Relaxed crystal structures

CoIn2 (Fddd), relaxed in r2SCAN:
{"group": "Fddd", "origin": 2, "cell": {"a": 5.416, "b": 9.146, "c": 17.91}, "sites": [["Co", "16g", 0.125, 0.125, 0.4981], ["In", "16g", 0.125, 0.125, 0.0402], ["In", "16f", 0.125, 0.4603, 0.125]]}

NaNi6In13 (I-4m2), relaxed in r2SCAN:
{"group": "I-4m2", "cell": {"a": 9.118, "c": 9.379}, "sites": [["Na", "2a", 0, 0, 0], ["In", "2b", 0, 0, 0.5], ["In", "8i", 0.2462, 0, 0.7564], ["In", "16j", 0.1588, 0.3362, 0.9096], ["Ni", "4f", 0, 0.5, 0.1089], ["Ni", "8i", 0.1495, 0, 0.2637]]}

LiNi6In13 (I-4m2), relaxed in r2SCAN:
{"group": "I-4m2", "cell": {"a": 9.112, "c": 9.242}, "sites": [["Li", "2a", 0, 0, 0], ["In", "2b", 0, 0, 0.5], ["In", "8i", 0.2448, 0, 0.7644], ["In", "16j", 0.1591, 0.337, 0.9102], ["Ni", "4f", 0, 0.5, 0.1093], ["Ni", "8i", 0.1472, 0, 0.2576]]}

LiNi12In28 (Pm-3m), relaxed in r2SCAN:
{"group": "Pm-3m", "cell": {"a": 9.212}, "sites": [["Li", "1a", 0, 0, 0], ["In", "8g", 0.1664, 0.1664, 0.1664], ["In", "8g", 0.3412, 0.3412, 0.3412], ["In", "12h", 0.249, 0.5, 0], ["Ni", "6e", 0.3517, 0, 0], ["Ni", "6f", 0.1433, 0.5, 0.5]]}

NaNi18CuIn41 (P1), relaxed in r2SCAN:
{"group": "P1", "cell": {"a": 12.974, "b": 13.038, "c": 7.993, "alpha": 89.57, "beta": 89.97, "gamma": 119.8}, "sites": [["Na", "1a", 0.25, -0.001, 0.5008], ["Cu", "1a", 0.6643, 0.3327, 0.3419], ["Ni", "1a", 0.1117, 0.8707, 0.2207], ["Ni", "1a", 0.1183, 0.2354, 0.2407], ["Ni", "1a", 0.7635, 0.8815, 0.2362], ["Ni", "1a", 0.8817, 0.1178, 0.7632], ["Ni", "1a", 0.8827, 0.764, 0.7585], ["Ni", "1a", 0.2409, 0.129, 0.7781], ["Ni", "1a", 0.7835, 0.2134, 0.5699], ["Ni", "1a", 0.7887, 0.5737, 0.5695], ["Ni", "1a", 0.4407, 0.2294, 0.5792], ["Ni", "1a", 0.5496, 0.4547, 0.1003], ["Ni", "1a", 0.5452, 0.0942, 0.0951], ["Ni", "1a", 0.9022, 0.448, 0.0931], ["Ni", "1a", 0.4534, 0.552, 0.9062], ["Ni", "1a", 0.4497, 0.9036, 0.9034], ["Ni", "1a", 0.0954, 0.5448, 0.8993], ["Ni", "1a", 0.2104, 0.7706, 0.4177], ["Ni", "1a", 0.215, 0.4259, 0.4303], ["Ni", "1a", 0.5699, 0.7859, 0.4293], ["In", "1a", -0.0011, -0.0072, 0.3265], ["In", "1a", 0.0059, 0.0062, 0.6798], ["In", "1a", 0.894, 0.1021, 0.1093], ["In", "1a", 0.8936, 0.7895, 0.0967], ["In", "1a", 0.2083, 0.1002, 0.1111], ["In", "1a", 0.1109, 0.896, 0.8845], ["In", "1a", 0.1062, 0.215, 0.8996], ["In", "1a", 0.7863, 0.8948, 0.8869], ["In", "1a", 0.0002, 0.2489, 0.5018], ["In", "1a", 0.7508, 0.7503, 0.4974], ["In", "1a", 0.7494, -0.0002, 0.4993], ["In", "1a", 0.0048, 0.7529, 0.4959], ["In", "1a", 0.2515, 0.2461, 0.5027], ["In", "1a", 0.6731, 0.3385, 0.6667], ["In", "1a", 0.6625, 0.331, 0.0126], ["In", "1a", 0.5599, 0.4511, 0.4448], ["In", "1a", 0.5525, 0.1114, 0.4521], ["In", "1a", 0.89, 0.4435, 0.4395], ["In", "1a", 0.7739, 0.2193, 0.2244], ["In", "1a", 0.7802, 0.5553, 0.2217], ["In", "1a", 0.4422, 0.2232, 0.2324], ["In", "1a", 0.9147, 0.3304, 0.8324], ["In", "1a", 0.6684, 0.5855, 0.8343], ["In", "1a", 0.4139, 0.0832, 0.8297], ["In", "1a", 0.4202, 0.3385, 0.8407], ["In", "1a", 0.6649, 0.0824, 0.8328], ["In", "1a", 0.9165, 0.5812, 0.8286], ["In", "1a", 0.3313, 0.6676, 0.981], ["In", "1a", 0.3336, 0.6617, 0.3353], ["In", "1a", 0.222, 0.7717, 0.7657], ["In", "1a", 0.2271, 0.4494, 0.7778], ["In", "1a", 0.5487, 0.7773, 0.7739], ["In", "1a", 0.4384, 0.5637, 0.5656], ["In", "1a", 0.4331, 0.872, 0.5537], ["In", "1a", 0.1241, 0.5564, 0.5609], ["In", "1a", 0.5847, 0.6691, 0.1669], ["In", "1a", 0.3307, 0.9177, 0.1702], ["In", "1a", 0.082, 0.4133, 0.1659], ["In", "1a", 0.0808, 0.6612, 0.1577], ["In", "1a", 0.3349, 0.4175, 0.171], ["In", "1a", 0.5824, 0.9173, 0.167]]}

NaNi12Zn2In25 (P2), relaxed in r2SCAN:
{"group": "P2", "cell": {"a": 7.917, "b": 12.856, "c": 7.911, "beta": 108.7}, "sites": [["Na", "1c", 0.5, 0.2538, 0], ["Zn", "2e", 0.8332, 0.4998, 0.5092], ["Ni", "2e", 0.3582, 0.0014, 0.3563], ["Ni", "2e", 0.8241, 0.8213, 0.1782], ["Ni", "2e", 0.8407, 0.1755, 0.1892], ["Ni", "2e", 0.8569, 0.4991, 0.8552], ["Ni", "2e", 0.6909, 0.3294, 0.3418], ["Ni", "2e", 0.6786, 0.6766, 0.3245], ["In", "1c", 0.5, 0.7475, 0], ["In", "1b", 0, 0.7426, 0.5], ["In", "1b", 0, 0.256, 0.5], ["In", "2e", 0.3179, 0.0016, -0.0096], ["In", "2e", 0.1656, 0.8359, 0.1593], ["In", "2e", 0.168, 0.1644, 0.1563], ["In", "2e", 0.009, -0.0014, 0.3231], ["In", "2e", 0.6272, 0.8753, 0.3761], ["In", "2e", 0.6213, 0.1306, 0.3687], ["In", "2e", 0.66, 0.3484, 0.6607], ["In", "2e", 0.6645, 0.6511, 0.6554], ["In", "2e", 0.4731, 0.4997, 0.8097], ["In", "2e", 0.1296, 0.3742, 0.8753], ["In", "2e", 0.1209, 0.6211, 0.867]]}

NaNi17CuIn36Sn5 (P1), relaxed in r2SCAN:
{"group": "P1", "cell": {"a": 12.937, "b": 13.036, "c": 8, "alpha": 89.44, "beta": 90.04, "gamma": 119.82}, "sites": [["Na", "1a", 0.2536, 0.0024, 0.4969], ["Cu", "1a", 0.7893, 0.5741, 0.5714], ["Ni", "1a", 0.1077, 0.8697, 0.2194], ["Ni", "1a", 0.1184, 0.2357, 0.2324], ["Ni", "1a", 0.7653, 0.8794, 0.2338], ["Ni", "1a", 0.8863, 0.1201, 0.7637], ["Ni", "1a", 0.8817, 0.762, 0.7652], ["Ni", "1a", 0.238, 0.1298, 0.7788], ["Ni", "1a", 0.7847, 0.2129, 0.5711], ["Ni", "1a", 0.4387, 0.2287, 0.5813], ["Ni", "1a", 0.552, 0.4524, 0.0991], ["Ni", "1a", 0.5471, 0.0987, 0.0933], ["Ni", "1a", 0.897, 0.4457, 0.0928], ["Ni", "1a", 0.4496, 0.5536, 0.9001], ["Ni", "1a", 0.4477, 0.9005, 0.9052], ["Ni", "1a", 0.0999, 0.5468, 0.9021], ["Ni", "1a", 0.2105, 0.7722, 0.4184], ["Ni", "1a", 0.2199, 0.4292, 0.4296], ["Ni", "1a", 0.5683, 0.7827, 0.429], ["Sn", "1a", 0.8922, 0.7848, 0.1025], ["Sn", "1a", 0.1072, 0.2144, 0.8988], ["Sn", "1a", 0.6641, 0.3316, 0.0114], ["Sn", "1a", 0.3317, 0.6675, 0.9848], ["Sn", "1a", 0.4431, 0.5615, 0.5609], ["In", "1a", 1.0021, 0.9982, 0.3224], ["In", "1a", 0.0053, 0.0036, 0.6758], ["In", "1a", 0.8903, 0.1042, 0.111], ["In", "1a", 0.2156, 0.1023, 0.113], ["In", "1a", 0.1133, 0.8974, 0.886], ["In", "1a", 0.7872, 0.8966, 0.8885], ["In", "1a", 0.0022, 0.2497, 0.498], ["In", "1a", 0.7553, 0.7595, 0.5047], ["In", "1a", 0.75, 0.0009, 0.4975], ["In", "1a", 0.0124, 0.7643, 0.5054], ["In", "1a", 0.2502, 0.2435, 0.4971], ["In", "1a", 0.6684, 0.3322, 0.6558], ["In", "1a", 0.56, 0.442, 0.4398], ["In", "1a", 0.5564, 0.119, 0.4477], ["In", "1a", 0.8814, 0.435, 0.4355], ["In", "1a", 0.7701, 0.2205, 0.2282], ["In", "1a", 0.7757, 0.5479, 0.2244], ["In", "1a", 0.45, 0.2263, 0.2361], ["In", "1a", 0.9164, 0.3325, 0.8313], ["In", "1a", 0.6671, 0.5893, 0.8401], ["In", "1a", 0.4107, 0.0794, 0.8263], ["In", "1a", 0.42, 0.3385, 0.8397], ["In", "1a", 0.6645, 0.0804, 0.8318], ["In", "1a", 0.9247, 0.5871, 0.8334], ["In", "1a", 0.3313, 0.6636, 0.3407], ["In", "1a", 0.2233, 0.7726, 0.7619], ["In", "1a", 0.2239, 0.4493, 0.771], ["In", "1a", 0.55, 0.7806, 0.7709], ["In", "1a", 0.4361, 0.879, 0.5491], ["In", "1a", 0.1165, 0.5554, 0.5568], ["In", "1a", 0.5832, 0.6671, 0.1672], ["In", "1a", 0.3299, 0.9195, 0.1698], ["In", "1a", 0.0808, 0.4138, 0.1689], ["In", "1a", 0.0789, 0.6591, 0.165], ["In", "1a", 0.3353, 0.4154, 0.167], ["In", "1a", 0.5822, 0.9182, 0.1687]]}

NaNi17CuIn36Sn5 (P1), relaxed in PBEsol:
{"group": "P1", "cell": {"a": 12.875, "b": 12.967, "c": 7.914, "alpha": 89.54, "beta": 89.89, "gamma": 119.76}, "sites": [["Na", "1a", 0.2503, 0, 0.5018], ["Cu", "1a", 0.8806, 0.1179, 0.7632], ["Ni", "1a", 0.1124, 0.8753, 0.2169], ["Ni", "1a", 0.12, 0.2328, 0.2404], ["Ni", "1a", 0.7659, 0.8797, 0.2328], ["Ni", "1a", 0.7908, 0.5755, 0.5685], ["Ni", "1a", 0.8833, 0.7655, 0.7656], ["Ni", "1a", 0.2416, 0.1272, 0.7892], ["Ni", "1a", 0.7798, 0.2097, 0.5701], ["Ni", "1a", 0.4431, 0.2262, 0.5827], ["Ni", "1a", 0.5507, 0.4554, 0.1018], ["Ni", "1a", 0.5391, 0.0955, 0.1027], ["Ni", "1a", 0.9004, 0.4477, 0.0943], ["Ni", "1a", 0.453, 0.5534, 0.9049], ["Ni", "1a", 0.4438, 0.9041, 0.904], ["Ni", "1a", 0.095, 0.5445, 0.8978], ["Ni", "1a", 0.2131, 0.7723, 0.4169], ["Ni", "1a", 0.2155, 0.425, 0.4313], ["Ni", "1a", 0.5694, 0.7864, 0.4282], ["Sn", "1a", 0.8932, 0.7847, 0.1026], ["Sn", "1a", 0.3275, 0.9118, 0.1715], ["Sn", "1a", 0.2144, 0.1034, 0.1171], ["Sn", "1a", 0.5574, 0.1204, 0.4476], ["Sn", "1a", 0.4136, 0.0848, 0.8318], ["In", "1a", 0.1095, 0.2183, 0.9008], ["In", "1a", 0.6627, 0.3336, 0.0156], ["In", "1a", 0.4419, 0.5619, 0.563], ["In", "1a", 0.9979, 0.9948, 0.3319], ["In", "1a", 0.0081, 0.0041, 0.6843], ["In", "1a", 0.893, 0.104, 0.1145], ["In", "1a", 0.1135, 0.8928, 0.8838], ["In", "1a", 0.7833, 0.891, 0.8892], ["In", "1a", 0.9987, 0.2521, 0.4933], ["In", "1a", 0.7501, 0.7508, 0.5022], ["In", "1a", 0.7464, 0.9985, 0.4922], ["In", "1a", 0.0069, 0.7555, 0.4974], ["In", "1a", 0.2518, 0.2461, 0.5103], ["In", "1a", 0.6738, 0.3412, 0.6605], ["In", "1a", 0.564, 0.4473, 0.4459], ["In", "1a", 0.8812, 0.439, 0.4355], ["In", "1a", 0.7725, 0.2239, 0.221], ["In", "1a", 0.775, 0.5482, 0.2261], ["In", "1a", 0.4512, 0.2328, 0.2367], ["In", "1a", 0.9122, 0.3359, 0.8264], ["In", "1a", 0.6683, 0.5857, 0.8342], ["In", "1a", 0.4217, 0.3424, 0.838], ["In", "1a", 0.6605, 0.083, 0.8366], ["In", "1a", 0.9186, 0.5842, 0.8287], ["In", "1a", 0.3335, 0.6613, 0.3401], ["In", "1a", 0.2224, 0.7678, 0.7617], ["In", "1a", 0.2267, 0.4512, 0.7731], ["In", "1a", 0.5465, 0.7774, 0.7723], ["In", "1a", 0.4365, 0.878, 0.551], ["In", "1a", 0.1174, 0.5532, 0.5539], ["In", "1a", 0.5823, 0.6673, 0.1689], ["In", "1a", 0.33, 0.6656, 0.9846], ["In", "1a", 0.0844, 0.4131, 0.161], ["In", "1a", 0.0794, 0.6587, 0.1616], ["In", "1a", 0.3357, 0.4182, 0.1718], ["In", "1a", 0.5823, 0.9148, 0.1602]]}
